Relaxed structures: Fm-3m MgSe(100) on Fm-3m PbSe(100)

5 cells of MgSe(100) on 4 of PbSe(100), with [031] along [011]; the film is strained by +0.8% and +0.8% in the plane and −0.3% along its normal. The learned potential PET-MAD placed the film on the substrate, for up to three pairs of terminations. DFT then relaxed up to 6 Å on each side of the interface, with the rest of the substrate held and the rest of the film rigid, and the same atoms of each slab alone.

The interface (35 Mg, 32 Pb and 67 Se atoms), relaxed in r2SCAN+rVV10:
134
Lattice="8.6904 0 0 0 8.6904 0 0 0 56" pbc="T T F"
Pb 2.167 2.171 7.449
Pb 6.513 2.171 7.449
Se 4.343 4.338 7.428
Se 8.688 4.338 7.428
Pb 2.167 6.516 7.449
Pb 6.513 6.516 7.449
Se 4.343 8.683 7.428
Se 8.688 8.683 7.428
Pb 4.342 0 10.326
Pb 8.687 0 10.326
Se 2.168 2.169 10.334
Se 6.513 2.169 10.334
Pb 4.342 4.345 10.326
Pb 8.687 4.345 10.326
Se 2.168 6.514 10.334
Se 6.513 6.514 10.334
Se 0 0 13.535
Se 4.345 0 13.535
Pb 2.173 2.173 13.535
Pb 6.518 2.173 13.535
Se 0 4.345 13.535
Se 4.345 4.345 13.535
Pb 2.173 6.518 13.535
Pb 6.518 6.518 13.535
Pb 0 0 16.608
Pb 4.345 0 16.608
Se 2.173 2.173 16.608
Se 6.518 2.173 16.608
Pb 0 4.345 16.608
Pb 4.345 4.345 16.608
Se 2.173 6.518 16.608
Se 6.518 6.518 16.608
Se 0 0 19.68
Se 4.345 0 19.68
Pb 2.173 2.173 19.68
Pb 6.518 2.173 19.68
Se 0 4.345 19.68
Se 4.345 4.345 19.68
Pb 2.173 6.518 19.68
Pb 6.518 6.518 19.68
Pb 0 0 22.753
Pb 4.345 0 22.753
Se 2.173 2.173 22.753
Se 6.518 2.173 22.753
Pb 0 4.345 22.753
Pb 4.345 4.345 22.753
Se 2.173 6.518 22.753
Se 6.518 6.518 22.753
Se 8.673 4.342 25.844
Se 8.689 0.006 25.914
Pb 2.172 2.186 25.916
Pb 6.543 2.167 25.917
Se 4.361 4.318 25.912
Pb 2.171 6.515 25.895
Pb 6.518 6.51 25.913
Se 4.361 0.017 26.008
Se 2.173 6.492 28.739
Se 2.146 2.227 28.806
Pb 4.296 4.323 28.837
Pb 8.676 4.374 28.829
Se 6.476 6.487 28.798
Pb 0.083 0.066 28.851
Pb 4.445 8.607 28.893
Se 6.596 2.119 29.043
Mg 7.019 1.963 31.974
Se 0.99 1.016 32.108
Se 4.445 2.859 32.113
Se 8.02 4.576 32.053
Se 6.205 8.05 32.145
Se 2.789 6.283 32.212
Mg 1.897 3.651 32.319
Mg 5.383 5.481 32.329
Mg 3.592 0.205 32.378
Mg 0.174 7.144 32.363
Se 7.092 1.968 34.836
Mg 0.967 1.07 34.871
Mg 4.51 2.831 34.87
Se 1.876 3.667 34.93
Mg 7.977 4.525 34.889
Se 5.396 5.428 34.934
Mg 2.771 6.283 34.892
Se 0.135 7.142 34.948
Mg 6.228 8.075 34.87
Se 3.606 0.232 34.955
Mg 3.621 0.211 37.626
Se 1.014 1.08 37.626
Mg 7.097 1.949 37.626
Se 4.49 2.818 37.626
Mg 1.883 3.687 37.626
Se 7.966 4.556 37.626
Mg 5.359 5.425 37.626
Se 2.752 6.294 37.626
Mg 0.145 7.163 37.626
Se 6.228 8.032 37.626
Se 3.621 0.211 40.344
Mg 1.014 1.08 40.344
Se 7.097 1.949 40.344
Mg 4.49 2.818 40.344
Se 1.883 3.687 40.344
Mg 7.966 4.556 40.344
Se 5.359 5.425 40.344
Mg 2.752 6.294 40.344
Se 0.145 7.163 40.344
Mg 6.228 8.032 40.344
Mg 3.621 0.211 43.063
Se 1.014 1.08 43.063
Mg 7.097 1.949 43.063
Se 4.49 2.818 43.063
Mg 1.883 3.687 43.063
Se 7.966 4.556 43.063
Mg 5.359 5.425 43.063
Se 2.752 6.294 43.063
Mg 0.145 7.163 43.063
Se 6.228 8.032 43.063
Se 3.621 0.208 45.741
Se 7.097 1.946 45.741
Se 1.883 3.684 45.741
Se 5.359 5.422 45.741
Se 0.145 7.16 45.741
Mg 1.018 1.081 45.841
Mg 4.495 2.819 45.841
Mg 7.971 4.557 45.841
Mg 2.756 6.295 45.841
Mg 6.233 8.033 45.841
Mg 3.627 0.209 48.36
Mg 7.103 1.947 48.36
Mg 1.889 3.685 48.36
Mg 5.365 5.423 48.36
Mg 0.151 7.161 48.36
Se 1.019 1.074 48.568
Se 4.495 2.812 48.568
Se 7.972 4.55 48.568
Se 2.757 6.288 48.568
Se 6.233 8.026 48.568

The strained slab of Fm-3m MgSe(100) alone (35 Mg and 35 Se atoms), relaxed in r2SCAN+rVV10:
70
Lattice="8.6904 0 0 0 8.6904 0 0 0 30.24" pbc="T T F"
Se 1.021 1.078 6.879
Se 4.497 2.816 6.879
Se 7.973 4.554 6.879
Se 2.759 6.292 6.879
Se 6.235 8.03 6.879
Mg 3.628 0.209 7.107
Mg 7.104 1.947 7.107
Mg 1.89 3.685 7.107
Mg 5.366 5.423 7.107
Mg 0.152 7.161 7.107
Mg 1.021 1.078 9.623
Mg 4.498 2.816 9.623
Mg 7.974 4.554 9.623
Mg 2.76 6.292 9.623
Mg 6.236 8.03 9.623
Se 3.628 0.209 9.714
Se 7.104 1.947 9.714
Se 1.89 3.685 9.714
Se 5.366 5.423 9.714
Se 0.152 7.161 9.714
Mg 3.628 0.21 12.401
Se 1.021 1.079 12.401
Mg 7.105 1.948 12.401
Se 4.497 2.818 12.401
Mg 1.89 3.687 12.401
Se 7.974 4.556 12.401
Mg 5.367 5.425 12.401
Se 2.759 6.294 12.401
Mg 0.152 7.163 12.401
Se 6.236 8.032 12.401
Se 3.628 0.21 15.12
Mg 1.021 1.079 15.12
Se 7.105 1.948 15.12
Mg 4.497 2.818 15.12
Se 1.89 3.687 15.12
Mg 7.974 4.556 15.12
Se 5.367 5.425 15.12
Mg 2.759 6.294 15.12
Se 0.152 7.163 15.12
Mg 6.236 8.032 15.12
Mg 3.628 0.21 17.838
Se 1.021 1.079 17.838
Mg 7.105 1.948 17.838
Se 4.497 2.818 17.838
Mg 1.89 3.687 17.838
Se 7.974 4.556 17.838
Mg 5.367 5.425 17.838
Se 2.759 6.294 17.838
Mg 0.152 7.163 17.838
Se 6.236 8.032 17.838
Se 3.629 0.207 20.516
Se 7.105 1.945 20.516
Se 1.891 3.683 20.516
Se 5.367 5.421 20.516
Se 0.153 7.16 20.516
Mg 1.026 1.08 20.616
Mg 4.502 2.819 20.616
Mg 7.979 4.557 20.616
Mg 2.764 6.295 20.616
Mg 6.24 8.033 20.616
Mg 3.635 0.208 23.135
Mg 7.111 1.946 23.135
Mg 1.897 3.684 23.135
Mg 5.373 5.423 23.135
Mg 0.159 7.161 23.135
Se 1.027 1.073 23.344
Se 4.503 2.812 23.344
Se 7.979 4.55 23.344
Se 2.765 6.288 23.344
Se 6.241 8.026 23.344
